Relaxed structures: NbS2F2

One point defect at a time was put into NbS2F2: F vacancy (site 1 of 2); Nb vacancy; S interstitial. The perfect cell has 30 atoms. Its lattice was held, and the atoms relaxed.

NbS2F2 (P-1), relaxed in r2SCAN+rVV10:
{"group": "P-1", "cell": {"a": 5.301, "b": 5.846, "c": 6.721, "alpha": 112.23, "beta": 93.04, "gamma": 116.86}, "sites": [["F", "2i", 0.04, 0.1776, 0.6785], ["F", "2i", 0.4673, 0.0301, 0.6784], ["Nb", "2i", 0.3621, 0.2255, 0.5001], ["S", "2i", 0.1103, 0.3936, 0.3134], ["S", "2i", 0.3942, 0.3021, 0.1609]]}

A neutral F vacancy (site 1 of 2) in NbS2F2 (P-1), 30-atom cell, spin-polarized, relaxed in r2SCAN+D3(BJ):
29
Lattice="2.957 -2.0091 6.0711 -4.9935 3.2028 5.869 -7.9718 -5.2114 0.0951" pbc="T T T"
S -1.257 -0.979 1.058
F -8.083 -3.329 2.037
F -5.527 -4.018 2.084
Nb -1.166 -2.46 3.057
Nb -6.472 -2.424 3.052
Nb -0.995 0.336 3.113
F -2.17 -3.971 4.144
F -4.824 -3.108 4.151
F -7.458 -3.934 4.256
S -2.765 -0.936 4.298
S -5.469 -6.075 4.43
S -6.524 -0.869 4.983
S -0.925 -1.107 5.127
S -9.042 -2.812 6.845
S -3.559 -3.193 6.973
F -2.635 -0.25 7.591
S -7.264 -3.1 7.763
F -5.234 -0.862 7.835
S -4.381 2.083 7.795
F -7.818 0.007 7.883
S -1.793 -3.071 7.953
F 0.321 -0.66 8.596
Nb -9.189 -4.307 8.798
Nb -3.579 -1.627 8.893
Nb -8.832 -1.544 8.973
F -1.998 -0.697 9.89
F -4.519 -0.05 9.949
S -5.318 -3 10.049
S -8.532 -3.132 10.915

A neutral F vacancy (site 1 of 2) in NbS2F2 (P-1), 30-atom cell, spin-polarized, relaxed in rVV10:
29
Lattice="2.9984 -2.0442 6.056 -5.0497 3.2373 5.8405 -8.0721 -5.2848 0.0951" pbc="T T T"
S -1.397 -0.957 1.03
S -4.788 -1.08 1.872
F -5.592 -4.083 2.042
F -8.164 -3.385 2.036
Nb -1.194 -2.516 3.019
Nb -6.541 -2.464 3.055
Nb -0.949 0.309 3.146
F -2.206 -4.075 4.121
F -4.869 -3.182 4.157
S -5.59 -6.197 4.345
F -7.505 -3.953 4.319
S -2.8 -0.976 4.275
S -6.575 -0.868 4.992
S -0.948 -1.182 5.145
S -9.187 -2.916 6.772
S -3.578 -3.258 6.924
F -2.65 -0.201 7.572
S -4.514 2.086 7.625
S -7.345 -3.146 7.658
F -5.281 -0.926 7.763
F -7.931 -0.032 7.805
Nb -9.232 -4.414 8.76
Nb -3.61 -1.66 8.859
Nb -8.944 -1.597 8.909
F 0.436 -0.471 8.89
F -1.997 -0.728 9.875
F -4.557 -0.044 9.889
S -5.363 -3.046 10.041
S -8.696 -3.176 10.888

A neutral F vacancy (site 1 of 2) in NbS2F2 (P-1), 30-atom cell, spin-polarized, relaxed in r2SCAN+rVV10:
29
Lattice="2.955 -2.0116 6.0697 -4.9857 3.2021 5.8639 -7.9618 -5.2129 0.0945" pbc="T T T"
S -1.257 -0.981 1.055
F -8.073 -3.332 2.032
F -5.518 -4.02 2.082
Nb -6.463 -2.426 3.049
Nb -1.164 -2.461 3.056
Nb -0.996 0.337 3.109
F -2.165 -3.971 4.145
F -4.816 -3.111 4.149
F -7.447 -3.938 4.251
S -2.768 -0.936 4.295
S -5.465 -6.078 4.431
S -6.513 -0.871 4.982
S -0.925 -1.105 5.127
S -9.025 -2.818 6.839
S -3.553 -3.196 6.967
F -2.629 -0.252 7.589
S -7.244 -3.104 7.76
F -5.225 -0.862 7.831
S -4.37 2.082 7.788
S -1.784 -3.075 7.948
F -7.806 0.002 7.876
F 0.318 -0.667 8.583
Nb -9.173 -4.311 8.795
Nb -3.572 -1.63 8.889
Nb -8.817 -1.547 8.968
F -1.992 -0.7 9.887
F -4.511 -0.052 9.945
S -5.313 -3.004 10.045
S -8.518 -3.134 10.914

A neutral Nb vacancy in NbS2F2 (P-1), 30-atom cell, spin-polarized, relaxed in r2SCAN+D3(BJ):
29
Lattice="2.957 -2.0091 6.0711 -4.9935 3.2028 5.869 -7.9718 -5.2114 0.0951" pbc="T T T"
S -1.333 -1.118 1.212
S -4.777 -1.053 1.916
F -5.481 -4.07 2.064
F -8.007 -3.175 2.19
S 0.15 -0.618 2.397
Nb -1.193 -2.569 3.118
Nb -6.479 -2.456 3.123
F -10.328 -3.363 3.782
F -4.566 -3.174 4.08
S -2.739 -1.072 4.185
S -8.168 -1.013 4.204
F -6.952 -3.79 4.492
S -0.871 -0.56 4.536
S -6.353 -0.885 5.087
S -8.957 -3.012 6.931
S -3.596 -3.068 7.026
F -0.328 -0.676 7.456
S -7.146 -3.12 7.843
F -7.84 -0.107 7.881
F -2.729 -0.03 7.881
F -5.254 -0.863 7.972
Nb -8.847 -4.631 8.882
Nb -8.829 -1.592 8.955
Nb -3.542 -1.632 9.033
S -10.501 -3.097 10.034
F -7.088 -0.892 10.009
F -1.866 -0.804 9.999
F -4.585 -0.014 10.096
S -8.702 -3.028 10.967

A neutral Nb vacancy in NbS2F2 (P-1), 30-atom cell, spin-polarized, relaxed in rVV10:
29
Lattice="2.9984 -2.0442 6.056 -5.0497 3.2373 5.8405 -8.0721 -5.2848 0.0951" pbc="T T T"
S -1.391 -1.165 1.163
S -4.832 -1.083 1.898
F -5.553 -4.14 2.032
F -8.109 -3.206 2.134
S 0.169 -0.65 2.286
Nb -1.211 -2.591 3.108
Nb -6.57 -2.506 3.104
F -10.442 -3.391 3.827
F -4.632 -3.217 4.081
S -8.271 -1.023 4.194
S -2.769 -1.122 4.259
F -7.048 -3.849 4.492
S -0.876 -0.574 4.564
S -6.424 -0.908 5.083
S -9.064 -3.085 6.881
S -3.626 -3.085 6.959
F -0.304 -0.726 7.444
S -7.222 -3.177 7.799
F -7.944 -0.116 7.829
F -2.745 -0.04 7.839
F -5.308 -0.883 7.921
Nb -8.932 -4.708 8.868
Nb -8.931 -1.631 8.917
Nb -3.577 -1.653 8.998
S -10.629 -3.161 10.004
F -7.162 -0.925 9.98
F -1.876 -0.841 9.992
F -4.626 -0.013 10.073
S -8.814 -3.055 10.966

A neutral Nb vacancy in NbS2F2 (P-1), 30-atom cell, spin-polarized, relaxed in r2SCAN+rVV10:
29
Lattice="2.955 -2.0116 6.0697 -4.9857 3.2021 5.8639 -7.9618 -5.2129 0.0945" pbc="T T T"
S -1.33 -1.12 1.207
F -5.475 -4.072 2.065
F -7.999 -3.18 2.191
S 0.157 -0.621 2.392
Nb -1.19 -2.57 3.116
Nb -6.471 -2.458 3.122
F -10.311 -3.366 3.777
F -4.56 -3.174 4.078
S -2.738 -1.071 4.183
S -8.163 -1.013 4.202
F -6.942 -3.791 4.493
S -0.867 -0.56 4.536
S -6.345 -0.884 5.086
S -8.944 -3.016 6.925
S -3.594 -3.073 7.02
F -0.324 -0.679 7.451
S -7.13 -3.123 7.836
F -7.829 -0.109 7.874
F -2.724 -0.033 7.877
S -1.814 -3.067 7.98
F -5.247 -0.865 7.966
Nb -8.832 -4.635 8.877
Nb -8.815 -1.595 8.95
Nb -3.537 -1.635 9.028
S -10.488 -3.101 10.031
F -7.077 -0.893 10.003
F -1.86 -0.808 9.993
F -4.576 -0.017 10.09
S -8.685 -3.032 10.963

A neutral S interstitial in NbS2F2 (P-1), 30-atom cell, relaxed in r2SCAN+D3(BJ):
31
Lattice="2.957 -2.0091 6.0711 -4.9935 3.2028 5.869 -7.9718 -5.2114 0.0951" pbc="T T T"
S -1.221 -1.023 1.022
F -5.489 -3.981 2.032
F -8.146 -3.244 2.01
S -4.554 -1.046 2.451
Nb -1.148 0.45 3.02
Nb -6.522 -2.406 3.08
Nb -1.147 -2.395 3.093
F -2.213 -3.982 4.124
F -10.163 -3.163 4.114
F -7.493 -3.908 4.179
F -4.914 -3.257 4.201
S -5.584 -6.179 4.252
S -2.742 -0.954 4.299
S -6.47 -0.911 5.058
S -0.869 -0.88 5.072
S -1.833 -3.504 6.532
S -8.944 -3.069 7
S -3.838 -3.091 6.963
S -4.419 2.187 7.809
S -7.143 -3.041 7.906
F -5.143 -0.813 7.922
F -2.491 -0.088 7.916
F -7.807 -0.001 7.903
F 0.136 -0.839 8.007
Nb -8.867 -1.573 8.978
Nb -3.534 -1.573 9.032
Nb -8.849 -4.439 9.08
F -1.915 -0.727 10.123
F -4.529 0.001 10.054
S -5.282 -2.941 10.167
S -8.792 -2.936 11.057

A neutral S interstitial in NbS2F2 (P-1), 30-atom cell, relaxed in rVV10:
31
Lattice="2.9984 -2.0442 6.056 -5.0497 3.2373 5.8405 -8.0721 -5.2848 0.0951" pbc="T T T"
S -1.24 -1.035 0.984
F -5.563 -4.051 2.005
F -8.251 -3.285 1.98
S -4.613 -1.063 2.462
Nb -1.156 0.455 3.007
Nb -6.604 -2.442 3.074
Nb -1.159 -2.43 3.076
F -2.232 -4.054 4.11
F -10.286 -3.204 4.116
S -8.345 -0.946 4.101
F -4.928 1.292 4.06
F -7.581 -3.973 4.183
F -4.973 -3.308 4.208
S -5.651 -6.268 4.261
S -2.757 -0.966 4.321
S -6.548 -0.924 5.075
S -0.848 -0.899 5.08
S -1.844 -3.583 6.502
S -9.065 -3.135 6.939
S -3.881 -3.144 6.921
S -4.464 2.203 7.749
S -7.23 -3.104 7.846
F -7.902 -0.001 7.844
F -5.201 -0.845 7.865
F -2.52 -0.097 7.871
F 0.142 -0.876 7.967
Nb -8.975 -1.61 8.933
Nb -8.954 -4.518 9.048
Nb -3.574 -1.604 9.006
F -4.577 -0.002 10.031
S -8.882 -2.986 11.042

A neutral S interstitial in NbS2F2 (P-1), 30-atom cell, relaxed in r2SCAN+rVV10:
31
Lattice="2.955 -2.0116 6.0697 -4.9857 3.2021 5.8639 -7.9618 -5.2129 0.0945" pbc="T T T"
S -1.22 -1.024 1.019
F -5.482 -3.982 2.03
F -8.136 -3.247 2.007
S -4.545 -1.047 2.449
Nb -1.146 0.449 3.019
Nb -6.514 -2.408 3.077
Nb -1.144 -2.396 3.093
F -2.208 -3.984 4.122
F -10.149 -3.165 4.111
F -7.482 -3.909 4.177
F -4.905 -3.259 4.198
S -5.58 -6.181 4.253
S -2.74 -0.954 4.302
S -6.461 -0.911 5.057
S -0.863 -0.88 5.074
S -1.823 -3.51 6.526
S -8.933 -3.073 6.992
S -3.832 -3.096 6.956
S -4.407 2.185 7.801
S -7.128 -3.046 7.898
F -5.136 -0.815 7.916
F -2.486 -0.092 7.911
F -7.796 -0.004 7.898
F 0.136 -0.843 8.004
Nb -8.854 -1.575 8.972
Nb -3.528 -1.576 9.027
Nb -8.836 -4.443 9.074
F -4.52 -0.002 10.049
F -1.91 -0.729 10.118
S -5.278 -2.944 10.164
S -8.776 -2.939 11.053
